Relaxed surfaces of Ba5V5O14 (P-3m1)

Miller indices refer to the conventional cell with roughly a = 5.9 Å, c = 12.3 Å. A slab's termination, or an adsorbate's site, needn't be the most stable one. Unless it was free, the lattice is the bulk crystal's, which may come from another functional.

A (01-11) slab with O2H added as an adsorbate (Ba20HO58V20, net moment 27 μB), relaxed in r2SCAN+U with the first 27 atoms held:
99
Lattice="11.5464 0 0 -2.8866 13.0772 0 0 0 25.0746" pbc="T T F"
Ba 8.65 12.978 7.23
Ba 0.082 9.914 7.324
Ba 5.688 9.902 7.314
O 2.884 10.187 7.409
O 8.661 10.303 7.394
O 10.268 4.675 7.821
Ba 8.63 6.682 7.799
Ba 2.931 6.754 7.848
O 4.51 4.699 7.856
O 7.077 4.671 7.857
O 1.315 4.757 7.89
O -0.007 7.435 7.958
O 5.772 7.427 7.96
O 6.094 12.344 7.992
O -0.341 12.375 8.001
V 5.803 3.164 8.1
V -0.012 3.252 8.162
O 10.168 1.746 8.334
O 1.375 1.823 8.288
O 4.324 1.849 8.381
O 7.195 1.812 8.382
V 8.631 0.845 8.741
V 2.903 0.882 8.728
V 5.768 5.599 8.907
V 0.027 5.656 8.868
V 2.887 10.324 9.133
V 8.659 10.297 9.144
O -1.425 9.347 9.629
O 4.261 9.37 9.635
O 7.133 9.474 9.611
O 1.387 9.578 9.648
O 3.099 11.85 9.784
O 8.792 11.87 9.84
O 0.02 3.876 9.942
V 5.761 7.928 9.914
V 0.001 7.98 9.938
O 5.779 3.849 9.953
O -1.283 6.438 10.062
O 4.44 6.431 10.112
O 7.112 6.444 10.084
O 1.35 6.588 10.05
Ba 2.932 4.021 10.189
Ba 8.623 4.002 10.191
O 2.887 0.782 10.559
O 8.646 0.773 10.569
Ba 5.763 1.313 10.787
Ba 0.001 1.338 10.875
Ba 5.692 11.176 11.189
Ba -0.203 11.151 11.253
Ba 8.659 7.818 11.689
Ba 2.873 7.873 11.775
O 0.055 8.489 11.939
O 5.73 8.491 12.004
Ba 5.788 5.119 12.413
O 1.571 2.74 12.51
O 4.256 2.673 12.498
O 7.333 2.716 12.473
O 10.023 2.692 12.498
Ba -0.034 5.176 12.462
V 2.884 1.233 12.638
V 8.651 1.236 12.627
O 2.876 5.289 12.601
O 8.661 5.289 12.63
O 2.999 10.428 12.765
O 8.672 10.407 12.849
O 1.383 12.736 12.873
O 7.165 12.782 12.927
O 4.286 12.858 12.886
O -1.513 12.868 12.981
V 2.872 11.968 13.394
V 8.613 11.974 13.468
V 2.908 3.524 13.671
V 8.68 3.514 13.679
V 5.737 8.311 13.75
V 0.021 8.349 13.783
O -1.52 7.386 14.006
O 1.431 7.338 14.131
O 4.337 7.392 14.127
O 7.153 7.381 14.063
V 2.81 5.947 14.436
V 8.626 5.91 14.538
O 5.962 9.817 14.542
O 2.904 1.723 14.626
O 8.637 1.687 14.61
O -0.34 9.886 14.558
O 7.363 4.45 14.706
O 9.964 4.435 14.74
O 1.571 4.528 14.73
O 4.145 4.507 14.678
Ba 5.786 2.44 14.756
Ba 0.006 2.473 14.811
O 2.862 12.12 15.117
O 8.566 11.954 15.203
Ba 0.089 12.341 15.262
Ba 5.657 12.346 15.255
Ba 8.714 9.151 15.434
H -1.037 6.443 16.344
O 8.609 6.722 16.322
O 9.938 6.994 16.906

A (01-11) slab with O2H added as an adsorbate (Ba20HO58V20, net moment 27 μB), relaxed in r2SCAN+U with the first 27 atoms held:
99
Lattice="11.5464 0 0 -2.8866 13.0772 0 0 0 25.0746" pbc="T T F"
Ba 8.65 12.978 7.23
Ba 0.082 9.914 7.324
Ba 5.688 9.902 7.314
O 2.884 10.187 7.409
O 8.661 10.303 7.394
O 10.268 4.675 7.821
Ba 8.63 6.682 7.799
Ba 2.931 6.754 7.848
O 4.51 4.699 7.856
O 7.077 4.671 7.857
O 1.315 4.757 7.89
O -0.007 7.435 7.958
O 5.772 7.427 7.96
O 6.094 12.344 7.992
O -0.341 12.375 8.001
V 5.803 3.164 8.1
V -0.012 3.252 8.162
O 10.168 1.746 8.334
O 1.375 1.823 8.288
O 4.324 1.849 8.381
O 7.195 1.812 8.382
V 8.631 0.845 8.741
V 2.903 0.882 8.728
V 5.768 5.599 8.907
V 0.027 5.656 8.868
V 2.887 10.324 9.133
V 8.659 10.297 9.144
O -1.391 9.398 9.634
O 7.177 9.411 9.601
O 1.445 9.479 9.636
O 4.319 9.468 9.653
O 2.864 11.861 9.777
O 8.682 11.888 9.806
O 0.013 3.87 9.941
V 5.754 7.929 9.913
V -0.007 7.973 9.932
O 5.778 3.844 9.951
O -1.309 6.44 10.045
O 7.087 6.431 10.099
O 4.414 6.452 10.099
O 1.329 6.561 10.065
Ba 2.918 4.023 10.175
Ba 8.629 4.002 10.167
O 2.883 0.801 10.561
O 8.636 0.773 10.584
Ba 5.742 1.299 10.777
Ba 0.017 1.315 10.877
Ba 5.941 11.175 11.231
Ba -0.012 11.141 11.283
Ba 8.658 7.834 11.675
Ba 2.859 7.893 11.775
O 0.04 8.46 11.928
O 5.707 8.494 12.004
Ba 5.754 5.124 12.398
O 7.297 2.61 12.497
O 1.525 2.715 12.503
O 4.205 2.735 12.463
O 9.943 2.712 12.475
Ba -0.024 5.183 12.452
V 8.63 1.216 12.62
V 2.871 1.265 12.64
O 2.862 5.321 12.599
O 8.654 5.256 12.614
O 2.681 10.434 12.831
O 8.432 10.376 12.771
O 4.344 12.716 12.873
O 1.463 12.888 12.89
O 7.167 12.901 12.921
O -1.391 12.807 12.953
V 8.644 11.949 13.428
V 2.853 11.983 13.428
V 8.669 3.536 13.678
V 2.881 3.561 13.664
V 5.73 8.301 13.748
V 0.01 8.34 13.776
O -1.529 7.351 14.001
O 7.152 7.368 14.046
O 1.418 7.352 14.148
O 4.327 7.393 14.122
V 2.832 5.954 14.434
V 8.655 5.925 14.511
O -0.401 9.896 14.482
O 2.899 1.729 14.614
O 8.632 1.694 14.555
O 5.926 9.792 14.565
Ba 5.705 2.421 14.749
O 7.371 4.422 14.654
O 9.975 4.424 14.726
O 1.56 4.522 14.711
O 4.162 4.529 14.7
Ba 0.029 2.43 14.782
O 2.868 12.157 15.134
O 8.62 12 15.228
Ba 5.759 12.33 15.237
Ba -0.015 12.346 15.254
Ba 8.681 9.178 15.4
O 8.608 6.713 16.301
H -1.038 6.438 16.355
O 9.922 6.989 16.903
